Relaxed structures: P4/nmm BiOBr(001) on I41/amd In2S3(001)

4 cells of BiOBr(001) on 1 of In2S3(001), with [010] along [010]; the film is strained by −2.7% and −2.7% in the plane and +4.2% along its normal. The learned potential PET-MAD placed the film on the substrate, for up to three pairs of terminations. DFT then relaxed up to 6 Å on each side of the interface, with the rest of the substrate held and the rest of the film rigid, and the same atoms of each slab alone.

The interface (24 Bi, 24 Br, 24 In, 24 O and 36 S atoms), relaxed in r2SCAN+rVV10:
132
Lattice="7.6427 0 0 0 7.6427 0 0 0 60.48" pbc="T T F"
S 2.119 3.824 6.522
S 5.523 3.818 6.525
S 5.576 0 6.961
S 2.061 7.64 6.96
In 3.817 1.911 7.087
In 3.82 5.731 7.084
In -0.001 3.821 7.853
In 1.831 0 9.499
In 5.814 0.002 9.499
S 0.002 1.899 9.505
S 7.642 5.744 9.503
S 3.823 1.803 9.611
S 3.821 5.841 9.61
In 3.821 3.821 10.99
S 1.841 0 12.059
S 5.802 0 12.059
In 0 1.763 12.191
In 0 5.88 12.191
S 1.741 3.821 12.334
S 5.902 3.821 12.334
S 0 2.08 14.812
S 0 5.562 14.812
In 2.058 3.821 14.955
In 5.584 3.821 14.955
S 3.821 1.98 15.087
S 3.821 5.662 15.087
In 0 0 16.156
In 3.821 1.911 17.634
S 1.961 3.821 17.604
S 5.682 3.821 17.604
In 3.821 5.732 17.634
S 1.961 0 17.663
S 5.682 0 17.663
In 0 3.821 19.112
S 3.821 1.841 20.181
S 3.821 5.802 20.181
In 2.058 0 20.313
In 5.584 0 20.313
S 0 1.741 20.456
S 0 5.902 20.456
S 1.741 0 22.934
S 5.902 0 22.934
In 0 2.058 23.077
In 0 5.584 23.077
S 1.841 3.821 23.209
S 5.802 3.821 23.209
In 3.821 0 24.251
S 3.821 2.004 25.677
S 3.821 5.638 25.677
S 0 1.932 25.752
In 1.851 3.821 25.766
In 5.792 3.821 25.767
S 0 5.71 25.752
In 0 0 27.373
In 3.821 1.927 28.231
In 3.821 5.715 28.231
S 2.054 3.821 28.313
S 5.589 3.821 28.313
S 2.105 0 28.699
S 5.538 0 28.698
Br 0.001 1.93 31.247
Br 0.001 5.713 31.247
Br 3.822 1.946 31.288
Br 3.822 5.696 31.288
Bi 1.884 0 32.855
Bi 5.76 0 32.856
Bi 1.883 3.821 32.872
Bi 5.761 3.821 32.873
O 0.001 0 34.141
O 3.822 0 34.119
O 1.903 1.903 34.142
O 5.741 1.903 34.142
O 3.822 3.821 34.14
O 1.903 5.739 34.142
O 5.741 5.739 34.142
O 0.001 3.821 34.167
Bi 0.001 1.907 35.441
Bi 3.822 1.907 35.405
Bi 0.001 5.735 35.441
Bi 3.822 5.735 35.405
Br 1.912 0 37.034
Br 5.733 0 37.034
Br 1.912 3.821 37.034
Br 5.733 3.821 37.034
Br 0 1.91 39.719
Br 3.822 1.91 39.719
Br 0 5.731 39.719
Br 3.822 5.731 39.719
Bi 1.912 0 41.331
Bi 5.733 0 41.331
Bi 1.912 3.822 41.331
Bi 5.733 3.822 41.331
O 0 0.001 42.619
O 3.822 0.001 42.619
O 1.912 1.91 42.618
O 5.733 1.91 42.618
O 0 3.823 42.619
O 3.822 3.823 42.619
O 1.912 5.732 42.618
O 5.733 5.732 42.618
Bi 0.001 1.911 43.906
Bi 3.823 1.911 43.906
Bi 0.001 5.733 43.906
Bi 3.823 5.733 43.906
Br 1.912 0 45.518
Br 5.733 0 45.518
Br 1.912 3.821 45.518
Br 5.733 3.821 45.518
Br 0 1.91 48.204
Br 3.822 1.91 48.204
Br 0 5.731 48.204
Br 3.822 5.731 48.204
Bi 1.91 0.002 49.802
Bi 5.732 0.002 49.802
Bi 1.91 3.823 49.802
Bi 5.732 3.823 49.802
O 1.909 1.911 51.084
O 5.73 1.911 51.084
O -0.001 3.82 51.086
O 3.821 3.82 51.086
O 1.909 5.732 51.084
O 5.73 5.732 51.084
O -0.001 7.642 51.086
O 3.821 7.642 51.086
Bi 3.818 1.908 52.367
Bi 7.639 1.908 52.367
Bi 3.818 5.729 52.367
Bi 7.639 5.729 52.367
Br 1.909 3.82 54.005
Br 5.73 3.82 54.005
Br 1.909 7.642 54.005
Br 5.73 7.642 54.005

The slab of I41/amd In2S3(001) alone (24 In and 36 S atoms), relaxed in r2SCAN+rVV10:
60
Lattice="7.6427 0 0 0 7.6427 0 0 0 35.84" pbc="T T F"
S 2.119 3.824 6.812
S 5.523 3.818 6.815
S 5.576 0 7.252
S 2.061 7.64 7.251
In 3.817 1.911 7.378
In 3.82 5.731 7.375
In -0.001 3.821 8.144
In 1.831 0 9.79
In 5.814 0.002 9.789
S 0.002 1.899 9.796
S 7.642 5.744 9.794
S 3.823 1.803 9.901
S 3.821 5.841 9.901
In 3.821 3.821 11.28
S 1.841 0 12.349
S 5.802 0 12.349
In 0 1.763 12.482
In 0 5.88 12.482
S 1.741 3.821 12.625
S 5.902 3.821 12.625
S 0 2.08 15.102
S 0 5.562 15.102
In 2.058 3.821 15.245
In 5.584 3.821 15.245
S 3.821 1.98 15.378
S 3.821 5.662 15.378
In 0 0 16.447
In 3.821 1.911 17.924
S 1.961 3.821 17.895
S 5.682 3.821 17.895
In 3.821 5.732 17.924
S 1.961 0 17.954
S 5.682 0 17.954
In 0 3.821 19.402
S 3.821 1.841 20.471
S 3.821 5.802 20.471
In 2.058 0 20.604
In 5.584 0 20.604
S 0 1.741 20.747
S 0 5.902 20.747
S 1.741 0 23.224
S 5.902 0 23.224
In 0 2.058 23.367
In 0 5.584 23.367
S 1.841 3.821 23.5
S 5.802 3.821 23.5
In 3.821 0.001 24.533
S 3.822 2.006 25.951
S 3.822 5.637 25.95
S 0 1.924 26.054
In 1.843 3.821 26.061
In 5.801 3.822 26.061
S 0.001 5.719 26.053
In 0 0 27.702
In 3.821 1.911 28.485
In 3.821 5.733 28.484
S 2.068 3.822 28.604
S 5.574 3.822 28.604
S 2.12 0 29.032
S 5.522 0 29.032

The strained slab of P4/nmm BiOBr(001) alone (24 Bi, 24 Br and 24 O atoms), relaxed in r2SCAN+rVV10:
72
Lattice="7.6427 0 0 0 7.6427 0 0 0 35.84" pbc="T T F"
Br 0.002 1.909 6.532
Br 3.823 1.909 6.532
Br 0.002 5.731 6.532
Br 3.823 5.731 6.532
Bi 1.912 3.82 8.167
Bi 5.734 3.82 8.167
Bi 1.912 7.641 8.167
Bi 5.734 7.641 8.167
O 1.912 1.909 9.446
O 5.734 1.909 9.446
O 0.002 3.82 9.446
O 3.823 3.82 9.446
O 1.912 5.731 9.446
O 5.734 5.73 9.446
O 0.002 7.641 9.446
O 3.823 7.641 9.446
Bi 0.002 1.909 10.725
Bi 3.823 1.909 10.725
Bi 0.002 5.73 10.725
Bi 3.823 5.731 10.725
Br 1.913 3.819 12.338
Br 5.734 3.819 12.338
Br 1.913 7.64 12.338
Br 5.734 7.64 12.338
Br 0.002 1.907 15.024
Br 3.823 1.907 15.024
Br 0.002 5.729 15.024
Br 3.823 5.729 15.024
Bi 1.913 3.819 16.635
Bi 5.734 3.819 16.635
Bi 1.913 7.64 16.635
Bi 5.734 7.64 16.635
O 1.913 1.908 17.922
O 5.734 1.908 17.922
O 0.002 3.82 17.924
O 3.823 3.82 17.924
O 1.913 5.729 17.922
O 5.734 5.729 17.922
O 0.002 7.641 17.924
O 3.823 7.641 17.924
Bi 0.003 1.909 19.21
Bi 3.824 1.909 19.21
Bi 0.003 5.73 19.21
Bi 3.824 5.73 19.21
Br 1.913 3.819 20.823
Br 5.734 3.819 20.823
Br 1.913 7.64 20.823
Br 5.734 7.64 20.823
Br 0.002 1.907 23.509
Br 3.823 1.907 23.509
Br 0.002 5.729 23.509
Br 3.823 5.729 23.509
Bi 1.912 3.82 25.107
Bi 5.733 3.82 25.107
Bi 1.912 7.642 25.107
Bi 5.733 7.642 25.107
O 1.91 1.908 26.388
O 5.731 1.908 26.388
O 0.001 3.818 26.391
O 3.822 3.818 26.391
O 1.91 5.73 26.388
O 5.731 5.73 26.388
O 0.001 7.639 26.391
O 3.822 7.639 26.391
Bi 3.819 1.905 27.672
Bi 7.64 1.905 27.672
Bi 3.819 5.727 27.672
Bi 7.64 5.727 27.672
Br 1.91 3.818 29.31
Br 5.731 3.818 29.31
Br 1.91 7.639 29.31
Br 5.731 7.639 29.31
